Relaxed structures from a DFT study of atomic Cl adsorbed on hydroxylated monoclinic HfO2(-111), with 2.3 terminal OH, 2.3 bridging OH and 2.3 H2O per nm²

They can include metastable forms and reference structures, such as a clean host or a free molecule. Learned potentials proposed many of the starting structures, and made any amorphous part.

A slab (ClH24Hf36O84, net moment 1 μB), relaxed in r2SCAN+rVV10 with the first 54 atoms held:
145
Lattice="11.8704 0 0 -4.9449 11.0328 0 0 0 28" pbc="T T F"
H 5.781 0.335 5.001
H 0.175 4.016 5.002
H 6.436 7.677 5
H 2.74 1.61 5.149
H 3.403 8.965 5.148
O 3.085 2.509 5.249
H 2.27 3.106 5.204
H 9.008 5.277 5.155
O -2.521 6.178 5.25
H 8.532 6.772 5.204
O 3.746 9.864 5.249
H 2.93 10.46 5.204
O 6.57 0.337 5.549
O 0.965 4.016 5.55
O 7.226 7.679 5.548
H 7.351 2.435 5.778
H 1.745 6.111 5.779
H -3.86 9.795 5.774
O 7.866 3.129 6.224
O 2.26 6.805 6.224
O -3.345 10.486 6.223
O 10.631 0.476 6.784
O 5.026 4.154 6.785
O -0.58 7.831 6.784
O 4.208 0.469 6.934
O -1.397 4.146 6.936
O 4.867 7.824 6.936
Hf 9.511 2.274 7.338
Hf 3.906 5.952 7.338
Hf -1.699 9.63 7.337
Hf 3.778 2.548 7.42
Hf -1.828 6.225 7.42
Hf 4.438 9.903 7.42
O 8.237 0.675 7.487
O 2.632 4.353 7.487
O -2.974 8.031 7.483
Hf 6.253 0.118 7.598
O 1.75 1.951 7.561
Hf 0.649 3.796 7.598
O 8.016 5.628 7.565
Hf 6.913 7.473 7.598
O 2.41 9.307 7.561
Hf 0.501 0.396 7.899
Hf 6.766 4.074 7.9
Hf 1.161 7.751 7.899
O 5.815 2.093 8.199
O 0.21 5.771 8.199
O 6.476 9.449 8.198
O -0.583 2.231 8.48
O 5.682 5.909 8.48
O 0.077 9.586 8.479
O 8.479 3.11 8.806
O 2.873 6.789 8.806
O -2.731 10.466 8.805
O 3.737 2.843 9.459
O -1.869 6.524 9.456
O 4.396 10.194 9.457
O 6.621 0.151 9.837
O 1.016 3.84 9.842
O 7.27 7.516 9.842
O 0.208 0.295 10.02
O 6.467 3.972 10.024
O 0.868 7.646 10.022
Hf 5.468 1.987 10.352
Hf -0.148 5.674 10.358
Hf 6.122 9.349 10.358
O 4.21 0.409 10.605
Hf -0.265 2.293 10.614
O -1.401 4.094 10.606
O 4.866 7.768 10.629
Hf 0.396 9.64 10.616
Hf 5.995 5.974 10.65
O 9.645 1.685 10.804
Hf 8.504 3.489 10.805
O 4.037 5.354 10.811
Hf 2.911 7.155 10.82
O -1.565 9.041 10.801
Hf -2.699 10.841 10.808
Hf 8.395 0.104 11.032
Hf 2.792 3.772 11.038
Hf -2.821 7.463 11.032
O 1.777 1.806 11.403
O 8.028 5.49 11.394
O 2.438 9.145 11.408
O 7.231 1.938 11.562
O 1.625 5.617 11.579
O -3.98 9.296 11.567
O 4.519 2.905 11.935
O -1.092 6.623 11.927
O 5.181 10.294 11.931
O -0.246 2.638 12.623
O 0.408 9.976 12.63
O 5.971 6.279 12.679
O 8.831 3.53 12.93
O -2.373 10.88 12.937
O 3.242 7.191 12.998
O 8.032 0.012 13.165
O 2.475 3.69 13.193
O -3.172 7.361 13.174
Hf 1.476 1.7 13.525
Hf 7.728 5.372 13.516
Hf 2.145 9.052 13.527
O 0.243 0.15 13.843
Hf 7.606 1.962 13.8
O -0.023 5.09 13.822
Hf 1.925 5.647 13.794
Hf -3.611 9.324 13.805
O 5.615 1.375 13.897
O 6.501 3.784 13.872
O 0.887 7.492 13.881
O 6.273 8.789 13.915
Hf 4.5 3.129 13.968
Hf -1.159 6.901 13.962
Hf 5.132 10.615 13.958
Hf -1.28 3.501 14.085
Hf -0.618 10.815 14.102
Hf 5.01 7.253 14.211
O 9.637 1.629 14.476
O 4.035 5.247 14.492
O -1.572 8.961 14.486
O 3.225 1.584 14.628
O 9.491 5.293 14.617
O 3.889 9.057 14.594
O 6.77 6.343 15.13
O 0.389 2.675 15.176
O 1.055 9.998 15.194
H 0.897 3.396 15.603
H 1.567 10.698 15.636
H 7.252 6.947 15.712
O 7.271 1.698 15.843
O 1.562 5.217 15.803
O -3.92 9.157 15.853
O -0.478 6.847 16.142
O 5.811 10.638 16.14
H 5.963 2.63 16.215
O 5.115 3.172 16.165
H 0.297 6.198 16.166
H 6.626 10.045 16.197
H 11.096 0.503 16.26
H -0.077 7.715 16.289
H 8.054 1.688 16.399
H 5.347 4.078 16.412
H 2.31 5.343 16.399
H -3.136 9.162 16.409
Cl 4.2 6.63 16.594

A slab (ClH24Hf36O84, net moment 1 μB), relaxed in r2SCAN+rVV10 with the first 54 atoms held:
145
Lattice="11.8704 0 0 -4.9449 11.0328 0 0 0 28" pbc="T T F"
H 5.781 0.335 5.001
H 0.175 4.016 5.002
H 6.436 7.677 5
H 2.74 1.61 5.149
H 3.403 8.965 5.148
O 3.085 2.509 5.249
H 2.27 3.106 5.204
H 9.008 5.277 5.155
O -2.521 6.178 5.25
H 8.532 6.772 5.204
O 3.746 9.864 5.249
H 2.93 10.46 5.204
O 6.57 0.337 5.549
O 0.965 4.016 5.55
O 7.226 7.679 5.548
H 7.351 2.435 5.778
H 1.745 6.111 5.779
H -3.86 9.795 5.774
O 7.866 3.129 6.224
O 2.26 6.805 6.224
O -3.345 10.486 6.223
O 10.631 0.476 6.784
O 5.026 4.154 6.785
O -0.58 7.831 6.784
O 4.208 0.469 6.934
O -1.397 4.146 6.936
O 4.867 7.824 6.936
Hf 9.511 2.274 7.338
Hf 3.906 5.952 7.338
Hf -1.699 9.63 7.337
Hf 3.778 2.548 7.42
Hf -1.828 6.225 7.42
Hf 4.438 9.903 7.42
O 8.237 0.675 7.487
O 2.632 4.353 7.487
O -2.974 8.031 7.483
Hf 6.253 0.118 7.598
O 1.75 1.951 7.561
Hf 0.649 3.796 7.598
O 8.016 5.628 7.565
Hf 6.913 7.473 7.598
O 2.41 9.307 7.561
Hf 0.501 0.396 7.899
Hf 6.766 4.074 7.9
Hf 1.161 7.751 7.899
O 5.815 2.093 8.199
O 0.21 5.771 8.199
O 6.476 9.449 8.198
O -0.583 2.231 8.48
O 5.682 5.909 8.48
O 0.077 9.586 8.479
O 8.479 3.11 8.806
O 2.873 6.789 8.806
O -2.731 10.466 8.805
O 3.736 2.844 9.456
O -1.87 6.515 9.457
O 4.397 10.197 9.46
O 6.621 0.161 9.842
O 1.004 3.838 9.842
O 7.28 7.506 9.837
O 0.202 0.294 10.024
O 6.473 3.967 10.022
O 0.867 7.65 10.02
Hf 5.457 1.995 10.358
Hf -0.143 5.671 10.358
Hf 6.128 9.342 10.352
O 4.204 0.416 10.607
Hf -0.271 2.295 10.65
O -1.399 4.09 10.63
Hf 6.001 5.962 10.616
O 4.87 7.764 10.607
Hf 0.394 9.647 10.614
O 9.641 1.675 10.811
Hf 8.516 3.476 10.82
O 4.039 5.362 10.8
Hf 2.906 7.162 10.809
O -1.566 9.04 10.802
Hf -2.706 10.843 10.805
Hf 8.397 0.093 11.039
Hf 2.783 3.784 11.031
Hf -2.816 7.458 11.032
O 1.763 1.811 11.394
O 8.043 5.466 11.408
O 2.436 9.16 11.403
O 7.229 1.938 11.58
O 1.625 5.617 11.567
O -3.98 9.293 11.562
O 4.513 2.945 11.927
O -1.084 6.617 11.931
O 5.18 10.261 11.935
O 6.012 6.294 12.631
O 0.412 9.989 12.623
O -0.297 2.598 12.679
O 3.231 7.2 12.937
O -2.381 10.883 12.93
O 8.847 3.511 12.998
O 8.079 0.01 13.192
O 2.432 3.681 13.174
O -3.179 7.365 13.165
Hf 1.462 1.692 13.516
Hf 7.75 5.372 13.527
Hf 2.136 9.054 13.525
O 5.581 1.41 13.82
Hf 7.529 1.966 13.795
Hf 1.993 5.644 13.804
O 0.904 7.503 13.847
Hf -3.606 9.314 13.8
O 0.235 0.104 13.876
O 6.492 3.812 13.885
O 0.007 5.109 13.912
O 6.274 8.728 13.893
Hf 4.445 3.222 13.962
Hf -1.134 6.935 13.958
Hf 5.159 10.482 13.969
Hf 4.987 7.135 14.102
Hf -0.622 10.853 14.084
Hf -1.256 3.573 14.211
O 9.639 1.566 14.494
O 4.031 5.281 14.486
O -1.575 8.982 14.476
O 3.225 1.614 14.616
O -2.376 5.377 14.593
O 3.885 8.938 14.629
O 0.504 2.666 15.131
O 6.66 6.32 15.194
O 1.049 10.029 15.175
H 7.171 7.024 15.632
H 1.555 10.753 15.601
H 0.988 3.278 15.703
O 7.162 1.529 15.802
O -3.944 9.038 15.841
O 1.682 5.467 15.851
O 5.122 3.159 16.143
O -0.456 6.95 16.14
H 5.895 2.509 16.167
H 0.359 6.355 16.196
H 6.623 9.967 16.212
O 5.778 10.516 16.165
H 5.525 4.025 16.297
H -0.115 7.847 16.265
H 10.967 0.387 16.409
H 7.909 1.651 16.4
H 2.463 5.471 16.41
H -3.163 9.027 16.401
Cl 9.799 2.952 16.592

A slab (ClH24Hf36O84, net moment 1 μB), relaxed in r2SCAN+rVV10 with the first 54 atoms held:
145
Lattice="11.8704 0 0 -4.9449 11.0328 0 0 0 28" pbc="T T F"
H 5.781 0.335 5.001
H 0.175 4.016 5.002
H 6.436 7.677 5
H 2.74 1.61 5.149
H 3.403 8.965 5.148
O 3.085 2.509 5.249
H 2.27 3.106 5.204
H 9.008 5.277 5.155
O -2.521 6.178 5.25
H 8.532 6.772 5.204
O 3.746 9.864 5.249
H 2.93 10.46 5.204
O 6.57 0.337 5.549
O 0.965 4.016 5.55
O 7.226 7.679 5.548
H 7.351 2.435 5.778
H 1.745 6.111 5.779
H -3.86 9.795 5.774
O 7.866 3.129 6.224
O 2.26 6.805 6.224
O -3.345 10.486 6.223
O 10.631 0.476 6.784
O 5.026 4.154 6.785
O -0.58 7.831 6.784
O 4.208 0.469 6.934
O -1.397 4.146 6.936
O 4.867 7.824 6.936
Hf 9.511 2.274 7.338
Hf 3.906 5.952 7.338
Hf -1.699 9.63 7.337
Hf 3.778 2.548 7.42
Hf -1.828 6.225 7.42
Hf 4.438 9.903 7.42
O 8.237 0.675 7.487
O 2.632 4.353 7.487
O -2.974 8.031 7.483
Hf 6.253 0.118 7.598
O 1.75 1.951 7.561
Hf 0.649 3.796 7.598
O 8.016 5.628 7.565
Hf 6.913 7.473 7.598
O 2.41 9.307 7.561
Hf 0.501 0.396 7.899
Hf 6.766 4.074 7.9
Hf 1.161 7.751 7.899
O 5.815 2.093 8.199
O 0.21 5.771 8.199
O 6.476 9.449 8.198
O -0.583 2.231 8.48
O 5.682 5.909 8.48
O 0.077 9.586 8.479
O 8.479 3.11 8.806
O 2.873 6.789 8.806
O -2.731 10.466 8.805
O 3.739 2.846 9.46
O -1.869 6.529 9.458
O 4.4 10.199 9.454
O 6.621 0.152 9.838
O 1.017 3.843 9.841
O 7.273 7.518 9.843
O 0.207 0.295 10.022
O 6.468 3.974 10.024
O 0.867 7.645 10.022
Hf 5.468 1.987 10.35
Hf -0.149 5.676 10.357
Hf 6.125 9.348 10.357
O 4.21 0.411 10.605
Hf -0.263 2.294 10.614
O -1.404 4.095 10.594
O 4.864 7.766 10.609
Hf 0.394 9.64 10.618
Hf 5.996 5.979 10.651
O 9.649 1.683 10.822
Hf 8.505 3.493 10.802
O 4.041 5.357 10.823
Hf 2.912 7.157 10.82
O -1.567 9.041 10.806
Hf -2.7 10.843 10.807
Hf 8.397 0.097 11.029
Hf 2.791 3.776 11.038
Hf -2.824 7.464 11.041
O 1.781 1.81 11.399
O 8.024 5.492 11.394
O 2.435 9.145 11.405
O 7.231 1.942 11.561
O 1.625 5.619 11.581
O -3.977 9.298 11.569
O 4.527 2.914 11.934
O -1.097 6.615 11.931
O 5.163 10.251 11.932
O -0.231 2.678 12.612
O 0.406 9.967 12.632
O 5.994 6.325 12.681
O 8.815 3.543 12.924
O -2.36 10.895 12.939
O 3.252 7.199 12.998
O 8.034 0.011 13.158
O 2.48 3.691 13.189
O -3.183 7.363 13.19
Hf 1.476 1.707 13.521
Hf 7.731 5.376 13.522
Hf 2.147 9.053 13.525
O 0.209 0.173 13.702
Hf 7.601 1.957 13.779
O -0.013 5.09 13.838
Hf 1.932 5.649 13.794
Hf -3.597 9.356 13.808
O 5.611 1.361 13.854
O 6.505 3.776 13.933
O 0.896 7.489 13.887
Hf 4.51 3.132 13.962
Hf -1.158 6.897 13.964
O 6.308 8.806 14.018
Hf 5.135 10.625 13.957
Hf -1.284 3.509 14.073
Hf -0.619 10.81 14.105
Hf 5.015 7.268 14.225
O 9.622 1.647 14.462
O 4.039 5.252 14.476
O -1.553 8.927 14.454
O 3.228 1.602 14.645
O 9.492 5.283 14.62
O 3.892 9.066 14.593
O 6.761 6.336 15.135
O 0.372 2.663 15.175
O 1.056 10.003 15.198
H 0.881 3.385 15.602
H 1.578 10.715 15.614
O 7.254 1.609 15.827
O 1.584 5.202 15.806
O -3.679 9.867 15.803
H 6.617 5.876 15.967
O -0.465 6.836 16.147
O 5.842 10.798 16.104
H 10.972 0.711 16.189
H 5.987 2.478 16.186
O 5.125 3.022 16.171
H 0.307 6.186 16.167
H 6.765 10.366 16.15
H -0.058 7.702 16.288
H 8.035 1.621 16.387
H 2.339 5.349 16.39
H -3.101 9.409 16.417
Cl 4.204 6.664 16.593
H 4.482 2.537 16.697

A slab (ClH24Hf36O84, net moment 1 μB), relaxed in r2SCAN+rVV10 with the first 54 atoms held:
145
Lattice="11.8704 0 0 -4.9449 11.0328 0 0 0 28" pbc="T T F"
H 5.781 0.335 5.001
H 0.175 4.016 5.002
H 6.436 7.677 5
H 2.74 1.61 5.149
H 3.403 8.965 5.148
O 3.085 2.509 5.249
H 2.27 3.106 5.204
H 9.008 5.277 5.155
O -2.521 6.178 5.25
H 8.532 6.772 5.204
O 3.746 9.864 5.249
H 2.93 10.46 5.204
O 6.57 0.337 5.549
O 0.965 4.016 5.55
O 7.226 7.679 5.548
H 7.351 2.435 5.778
H 1.745 6.111 5.779
H -3.86 9.795 5.774
O 7.866 3.129 6.224
O 2.26 6.805 6.224
O -3.345 10.486 6.223
O 10.631 0.476 6.784
O 5.026 4.154 6.785
O -0.58 7.831 6.784
O 4.208 0.469 6.934
O -1.397 4.146 6.936
O 4.867 7.824 6.936
Hf 9.511 2.274 7.338
Hf 3.906 5.952 7.338
Hf -1.699 9.63 7.337
Hf 3.778 2.548 7.42
Hf -1.828 6.225 7.42
Hf 4.438 9.903 7.42
O 8.237 0.675 7.487
O 2.632 4.353 7.487
O -2.974 8.031 7.483
Hf 6.253 0.118 7.598
O 1.75 1.951 7.561
Hf 0.649 3.796 7.598
O 8.016 5.628 7.565
Hf 6.913 7.473 7.598
O 2.41 9.307 7.561
Hf 0.501 0.396 7.899
Hf 6.766 4.074 7.9
Hf 1.161 7.751 7.899
O 5.815 2.093 8.199
O 0.21 5.771 8.199
O 6.476 9.449 8.198
O -0.583 2.231 8.48
O 5.682 5.909 8.48
O 0.077 9.586 8.479
O 8.479 3.11 8.806
O 2.873 6.789 8.806
O -2.731 10.466 8.805
O 3.741 2.86 9.454
O -1.865 6.535 9.463
O 4.408 10.212 9.464
O 6.624 0.157 9.839
O 1.012 3.847 9.836
O 7.286 7.532 9.843
O 0.205 0.287 10.026
O 6.469 3.974 10.021
O 0.864 7.65 10.022
Hf 5.462 1.997 10.357
Hf -0.146 5.676 10.366
Hf 6.124 9.348 10.36
O 4.205 0.415 10.586
Hf -0.264 2.295 10.615
O -1.404 4.093 10.592
Hf 6.002 5.98 10.617
O 4.861 7.769 10.567
Hf 0.396 9.648 10.616
O 9.653 1.675 10.834
Hf 8.508 3.487 10.808
O 4.052 5.366 10.839
Hf 2.907 7.17 10.813
O -1.568 9.045 10.821
Hf -2.697 10.85 10.807
Hf 8.393 0.093 11.044
Hf 2.787 3.784 11.034
Hf -2.812 7.456 11.051
O 1.773 1.815 11.381
O 8.03 5.489 11.39
O 2.43 9.162 11.398
O 7.235 1.934 11.56
O 1.629 5.623 11.572
O -3.978 9.298 11.607
O 4.497 2.909 11.931
O -1.097 6.606 11.953
O 5.166 10.217 11.968
O -0.231 2.675 12.615
O 6.048 6.429 12.623
O 0.419 10.013 12.624
O 8.839 3.556 12.929
O 3.235 7.238 12.946
O -2.366 10.932 12.931
O 8.042 0.01 13.19
O 2.433 3.683 13.183
O -3.178 7.364 13.21
Hf 1.486 1.72 13.514
Hf 7.748 5.387 13.519
Hf 2.145 9.065 13.534
O 0.216 0.162 13.767
Hf 7.597 1.984 13.782
O 6.485 3.824 13.753
Hf 1.989 5.657 13.8
Hf -3.59 9.354 13.776
O 5.612 1.433 13.91
O 0.005 5.098 13.886
O 0.899 7.501 13.889
Hf 4.468 3.239 13.964
Hf -1.128 6.926 14.002
Hf 5.139 10.6 13.99
Hf -1.268 3.522 14.078
Hf 5.008 7.187 14.12
Hf -0.595 10.873 14.095
O 6.349 8.79 14.158
O -1.58 8.99 14.429
O 9.642 1.638 14.45
O 4.028 5.32 14.453
O 3.224 1.636 14.641
O 9.478 5.3 14.637
O 3.899 8.993 14.626
O 0.372 2.652 15.191
O 6.582 6.183 15.188
O 1.069 10.05 15.172
H 0.895 3.351 15.627
H 1.579 10.734 15.637
O 7.291 1.823 15.836
O 1.666 5.32 15.84
H 7.121 6.707 15.815
O -3.688 9.863 15.92
O 5.195 3.356 16.113
O -0.451 6.816 16.143
H 10.905 0.786 16.178
H 6 2.75 16.177
H 5.555 4.256 16.15
H 0.351 6.215 16.232
O 5.753 10.871 16.175
H 6.631 10.429 16.301
H 8.076 1.814 16.389
H 2.457 5.327 16.386
H -2.866 10.026 16.398
H -1.117 6.614 16.808
Cl -3.459 7.78 17.06
